Relaxed structures: Fd-3m ZnGa2O4(100) on F-43m GaAs(100)

1 cell of ZnGa2O4(100) on 2 of GaAs(100), with [01-1] along [001]; the film is strained by −4.0% and −4.0% in the plane and +4.9% along its normal. The learned potential PET-MAD placed the film on the substrate, for up to three pairs of terminations. DFT then relaxed up to 6 Å on each side of the interface, with the rest of the substrate held and the rest of the film rigid, and the same atoms of each slab alone.

The interface (16 As, 34 Ga, 36 O and 9 Zn atoms), relaxed in r2SCAN+rVV10:
95
Lattice="3.9949 3.9949 0 -3.9949 3.9949 0 0 0 57.6" pbc="T T F"
As 0.002 5.972 7.185
Ga -1.498 5.989 8.97
Ga 1.494 5.989 8.977
As -1.999 3.994 10.296
As 1.998 3.991 10.298
Ga 0 0.022 11.729
Ga -0.001 3.974 11.729
As 0 1.998 13.144
As 0 5.992 13.144
Ga -1.998 1.998 14.557
Ga 1.998 1.998 14.557
As -1.998 3.995 15.969
As 1.997 3.995 15.969
Ga 0 0 17.382
Ga 0 3.995 17.382
As 0 1.998 18.794
As 0 5.992 18.794
Ga -1.998 1.998 20.206
Ga 1.998 1.998 20.206
As -1.998 3.995 21.619
As 1.997 3.995 21.619
Ga 0 0 23.031
Ga 0 3.995 23.031
As 0.024 1.996 24.43
As -0.019 5.997 24.455
Ga 2.017 5.925 25.807
Ga 1.983 2.093 25.9
As -2.005 3.966 27.113
As 1.924 4.066 27.414
Ga -3.889 3.965 28.603
Ga -0.252 3.783 28.756
As 0.328 1.899 29.977
O 0.253 6.664 29.976
O -1.127 4.228 30.387
Ga -1.356 6.005 30.539
Zn -2.489 3.254 31.415
O -1.511 6.377 32.419
Ga 0.431 2.344 32.514
O 0.659 4.209 32.529
O -1.492 2.239 32.785
Ga 2.474 4.275 32.828
O -3.569 4.357 32.755
Zn -0.412 5.302 33.682
O 0.47 2.267 34.616
O 2.611 4.386 34.736
Ga -1.454 2.35 34.816
Ga -3.428 4.343 34.79
O -1.503 4.289 34.949
O 0.601 6.395 34.959
Zn 1.5 3.3 35.9
O -1.508 2.408 36.828
O -3.392 4.284 36.829
Ga -1.452 4.344 36.979
Ga 0.546 6.343 36.979
O 0.489 4.407 37.13
O -1.394 6.281 37.129
Zn -0.453 1.348 38.07
O -1.39 4.402 39.011
O 0.484 6.285 39.01
Ga 0.546 4.345 39.161
Ga -1.452 6.342 39.16
O 0.607 2.405 39.309
O 2.482 4.287 39.31
Zn -2.452 3.346 40.251
O 0.604 4.284 41.192
O -1.508 6.403 41.191
Ga 0.546 2.348 41.341
Ga 2.543 4.344 41.341
O -1.394 2.285 41.491
O -3.506 4.407 41.493
Zn -0.453 5.343 42.432
O 0.484 2.29 43.373
O 2.605 4.402 43.374
Ga -1.452 2.347 43.522
Ga -3.449 4.345 43.524
O -1.513 4.287 43.673
O 0.607 6.4 43.672
Zn 1.495 3.394 44.602
O -1.508 2.402 45.555
O -3.395 4.267 45.56
Ga -1.443 4.354 45.695
Ga 0.573 6.319 45.694
O -1.363 6.337 45.785
O 0.478 4.43 45.875
Zn -0.567 1.24 46.792
O -1.469 4.497 47.639
Ga -1.488 6.462 47.699
O 0.61 2.33 47.949
O 0.42 6.289 47.959
Ga 0.399 4.325 48.124
O 2.324 4.287 48.121
Zn -2.454 3.556 49.083
Ga 0.063 1.974 49.783
O -0.508 3.639 49.85
O -3.429 4.464 50.408

The strained slab of Fd-3m ZnGa2O4(100) alone (18 Ga, 36 O and 9 Zn atoms), relaxed in r2SCAN+rVV10:
63
Lattice="3.9949 3.9949 0 -3.9949 3.9949 0 0 0 33.6" pbc="T T F"
O -1.451 4.449 6.659
O 3.596 3.638 7.205
Ga -0.957 5.96 7.274
Zn -2.458 3.554 7.967
O 0.761 4.295 8.935
Ga 2.686 4.331 8.928
O -1.334 2.301 9.111
O -1.522 6.331 9.102
Ga 0.577 2.474 9.36
O -3.436 4.504 9.416
Zn -0.348 5.243 10.262
O 2.609 4.431 11.179
O 0.452 2.345 11.269
Ga -1.485 2.327 11.356
Ga -3.463 4.358 11.357
O -1.513 4.273 11.497
O 0.595 6.401 11.498
Zn 1.587 3.396 12.449
O -1.514 2.409 13.379
O -3.398 4.285 13.38
Ga -1.458 4.346 13.529
Ga 0.54 6.344 13.529
O 0.483 4.408 13.68
O -1.4 6.282 13.679
Zn -0.46 1.349 14.62
O -1.396 4.403 15.562
O 0.478 6.286 15.56
Ga 0.54 4.346 15.712
Ga -1.458 6.343 15.71
O 0.601 2.406 15.86
O 2.476 4.288 15.861
Zn -2.458 3.347 16.802
O 0.597 4.285 17.742
O -1.514 6.404 17.742
Ga 0.54 2.349 17.892
Ga 2.537 4.346 17.892
O -1.4 2.287 18.042
O -3.512 4.408 18.043
Zn -0.459 5.344 18.983
O 0.478 2.291 19.923
O 2.599 4.403 19.925
Ga -1.458 2.348 20.073
Ga -3.455 4.346 20.075
O -1.519 4.288 20.224
O 0.601 6.401 20.223
Zn 1.489 3.395 21.153
O -1.514 2.403 22.106
O -3.401 4.269 22.11
Ga -1.449 4.355 22.245
Ga 0.567 6.32 22.244
O -1.369 6.338 22.336
O 0.472 4.431 22.426
Zn -0.573 1.241 23.343
O -1.475 4.498 24.189
Ga -1.494 6.463 24.249
O 0.604 2.331 24.499
O 0.414 6.29 24.509
Ga 0.393 4.326 24.675
O 2.318 4.288 24.671
Zn -2.46 3.557 25.634
Ga 0.057 1.975 26.334
O -0.514 3.641 26.401
O -3.435 4.465 26.959

The interface (16 As, 34 Ga, 36 O and 9 Zn atoms), relaxed in r2SCAN+rVV10:
95
Lattice="3.9949 3.9949 0 -3.9949 3.9949 0 0 0 56" pbc="T T F"
Ga -3.994 3.994 7.056
As -0.006 2.286 7.151
As -0.003 5.702 7.15
Ga 1.994 1.995 8.658
Ga 1.993 5.991 8.657
As -2 3.992 10.106
As 1.999 3.991 10.104
Ga 0 0 11.513
Ga 0 3.995 11.513
As 0 1.998 12.926
As 0 5.992 12.926
Ga -1.998 1.998 14.338
Ga 1.998 1.998 14.338
As -1.998 3.995 15.75
As 1.997 3.995 15.75
Ga 0 0 17.163
Ga 0 3.995 17.163
As 0 1.998 18.575
As 0 5.992 18.575
Ga -1.998 1.998 19.988
Ga 1.998 1.998 19.988
As -1.998 3.995 21.4
As 1.997 3.995 21.4
Ga 0.002 0.01 22.832
Ga -0.004 3.992 22.787
As 0.002 2.037 24.233
As -0.015 5.961 24.208
Ga 1.977 5.959 25.613
Ga -1.99 5.986 25.654
As -2.188 3.958 26.99
As 2.097 3.998 27.061
Ga -0.081 4.033 28.048
Ga -0.006 0.358 28.628
O 0.064 2.24 28.81
O -0.192 5.574 29.033
Zn 1.061 2.572 30.311
O -3.676 3.926 30.602
Ga 0.248 5.806 30.785
O -1.904 1.986 31.038
Ga -1.817 3.803 31.321
O 0.141 3.909 31.326
O -1.644 5.771 31.353
Zn -0.767 0.905 32.156
O -1.708 3.955 33.227
O 0.19 5.834 33.191
Ga 0.279 3.932 33.319
Ga -1.699 5.91 33.348
O 0.329 1.964 33.435
O 2.223 3.853 33.454
Zn -2.769 2.863 34.423
O 0.327 3.848 35.347
O -1.793 5.96 35.347
Ga 0.267 1.907 35.497
Ga 2.263 3.905 35.497
O -1.669 1.851 35.648
O -3.791 3.963 35.647
Zn -0.733 4.903 36.588
O 0.209 1.846 37.528
O 2.321 3.967 37.529
Ga -1.731 1.908 37.679
Ga -3.729 3.905 37.678
O -1.789 3.844 37.828
O 0.324 5.963 37.828
Zn 1.265 2.904 38.769
O -1.793 1.965 39.71
O -3.668 3.848 39.709
Ga -1.732 3.905 39.859
Ga 0.267 5.903 39.859
O 0.204 3.963 40.01
O -1.669 5.846 40.011
Zn -0.733 0.908 40.95
O -1.674 3.967 41.892
O 0.209 5.841 41.891
Ga 0.266 3.905 42.041
Ga -1.731 5.903 42.042
O 0.324 1.968 42.19
O 2.206 3.844 42.191
Zn -2.675 2.849 43.118
O 0.321 3.847 44.069
O -1.81 5.964 44.091
Ga 0.242 1.924 44.206
Ga 2.253 3.922 44.229
O -3.764 3.971 44.285
O -1.644 1.833 44.389
Zn -0.799 4.805 45.32
Ga -3.614 3.816 46.176
O 2.406 3.913 46.224
O 0.254 1.767 46.393
O 0.274 5.934 46.523
O -1.8 3.722 46.577
Ga -1.675 1.823 46.716
Zn 1.637 2.602 47.456
O 1.886 5.343 48.519
Ga 0.166 5.636 48.468
O -1.448 5.989 48.95

The strained slab of Fd-3m ZnGa2O4(100) alone (18 Ga, 36 O and 9 Zn atoms), relaxed in r2SCAN+rVV10:
63
Lattice="3.9949 3.9949 0 -3.9949 3.9949 0 0 0 33.6" pbc="T T F"
O 0.233 1.81 6.646
O -0.818 6.615 7.192
Ga -0.26 0.298 7.26
Zn 1.241 2.705 7.955
Ga 0.092 5.923 8.915
O 2.017 5.959 8.924
O -3.69 3.923 9.089
O 0.116 3.958 9.098
Ga -1.794 3.784 9.348
O -1.776 5.75 9.404
Zn -0.868 1.016 10.249
O 0.169 5.823 11.167
O -1.669 3.914 11.257
Ga 0.268 3.933 11.344
Ga -1.75 5.897 11.345
O 0.296 1.987 11.485
O 2.183 3.853 11.486
Zn -2.804 2.864 12.437
O 0.302 3.855 13.367
O -1.818 5.967 13.368
Ga 0.241 1.914 13.517
Ga 2.238 3.911 13.517
O -1.694 1.858 13.668
O -3.816 3.969 13.667
Zn -0.759 4.91 14.608
O 0.184 1.853 15.548
O 2.295 3.973 15.55
Ga -1.757 1.915 15.7
Ga -3.755 3.911 15.698
O -1.814 3.85 15.849
O 0.298 5.97 15.848
Zn 1.24 2.911 16.79
O -1.818 1.972 17.73
O -3.693 3.855 17.73
Ga -1.757 3.911 17.88
Ga 0.241 5.909 17.88
O 0.179 3.969 18.03
O -1.694 5.853 18.031
Zn -0.759 0.915 18.971
O -1.7 3.973 19.913
O 0.184 5.848 19.911
Ga 0.24 3.911 20.061
Ga -1.757 5.91 20.063
O 0.298 1.975 20.211
O 2.181 3.85 20.212
Zn -2.701 2.855 21.139
O 0.295 3.853 22.089
O -1.835 5.97 22.111
Ga 0.217 1.93 22.227
Ga 2.227 3.929 22.249
O -3.789 3.977 22.305
O -1.67 1.84 22.41
Zn -0.824 4.812 23.341
Ga -3.64 3.823 24.196
O 2.381 3.92 24.245
O 0.229 1.774 24.413
O 0.249 5.941 24.544
O -1.826 3.729 24.597
Ga -1.7 1.83 24.736
Zn 1.611 2.609 25.477
O 1.861 5.349 26.54
Ga 0.14 5.642 26.489
O -1.473 5.996 26.971

The interface (16 As, 34 Ga, 36 O and 9 Zn atoms), relaxed in r2SCAN+rVV10:
95
Lattice="3.9949 3.9949 0 -3.9949 3.9949 0 0 0 56" pbc="T T F"
Ga -3.994 3.994 6.799
As -0.006 2.286 6.894
As -0.003 5.702 6.893
Ga 1.994 1.995 8.401
Ga 1.993 5.991 8.4
As -2 3.992 9.849
As 1.999 3.991 9.848
Ga 0 0 11.256
Ga 0 3.995 11.256
As 0 1.998 12.669
As 0 5.992 12.669
Ga -1.998 1.998 14.081
Ga 1.998 1.998 14.081
As -1.998 3.995 15.494
As 1.997 3.995 15.494
Ga 0 0 16.906
Ga 0 3.995 16.906
As 0 1.998 18.319
As 0 5.992 18.319
Ga -1.998 1.998 19.731
Ga 1.998 1.998 19.731
As -1.998 3.995 21.143
As 1.997 3.995 21.143
Ga -0.005 4.012 22.543
Ga 0.007 7.975 22.578
As -0.027 2.025 23.943
As 0.006 5.967 23.999
Ga 1.952 2.185 25.349
Ga 2.023 5.936 25.436
As -2.056 4.084 26.739
As 2.396 3.985 26.896
Ga 0.169 4.161 27.666
Ga -2.289 2.975 28.921
O 0.516 5.611 28.987
O -0.457 3.047 29.173
Zn 0.238 4.352 30.404
O -2.8 3.47 31.033
O -0.67 1.229 31.326
Ga 1.174 1.362 31.498
Ga 3.295 3.38 31.492
O 1.35 3.282 31.558
O -0.863 5.452 31.576
Zn -1.763 2.386 32.389
O 1.306 1.426 33.469
O 3.202 3.289 33.47
Ga 1.253 3.377 33.591
Ga -0.752 5.352 33.597
O -0.697 3.418 33.707
O 1.193 5.316 33.708
Zn 0.244 0.373 34.692
O 1.189 3.428 35.606
O -0.694 5.303 35.606
Ga -0.752 3.368 35.756
Ga 1.246 5.364 35.756
O -0.808 1.432 35.907
O -2.692 3.305 35.906
Zn 2.244 2.368 36.847
O -0.813 3.31 37.787
O 1.308 5.422 37.788
Ga -0.751 1.37 37.938
Ga -2.749 3.367 37.937
O 1.185 1.312 38.087
O 3.304 3.425 38.087
Zn 0.245 4.366 39.028
O -0.694 1.308 39.969
O -2.806 3.428 39.968
Ga 1.246 1.369 40.118
Ga 3.243 3.368 40.118
O 1.304 3.305 40.269
O -0.808 5.427 40.27
Zn -1.751 2.368 41.209
O 3.182 3.31 42.15
O 1.308 1.427 42.151
Ga 1.246 3.367 42.3
Ga -0.751 5.365 42.301
O -0.691 3.425 42.449
O 1.185 5.307 42.45
Zn 0.198 0.419 43.379
O 1.19 3.422 44.332
O -0.697 5.287 44.337
Ga -0.725 3.344 44.471
Ga 1.255 5.374 44.472
O -2.66 3.362 44.562
O -0.819 1.455 44.652
Zn 2.13 2.26 45.569
O 1.229 5.517 46.416
Ga -2.785 3.487 46.476
O -0.878 3.314 46.736
O 3.308 3.35 46.726
Ga -0.899 1.35 46.902
O 1.026 1.312 46.898
Zn 0.243 4.576 47.861
Ga 2.76 2.993 48.56
O 2.19 4.659 48.628
O -0.732 5.484 49.185
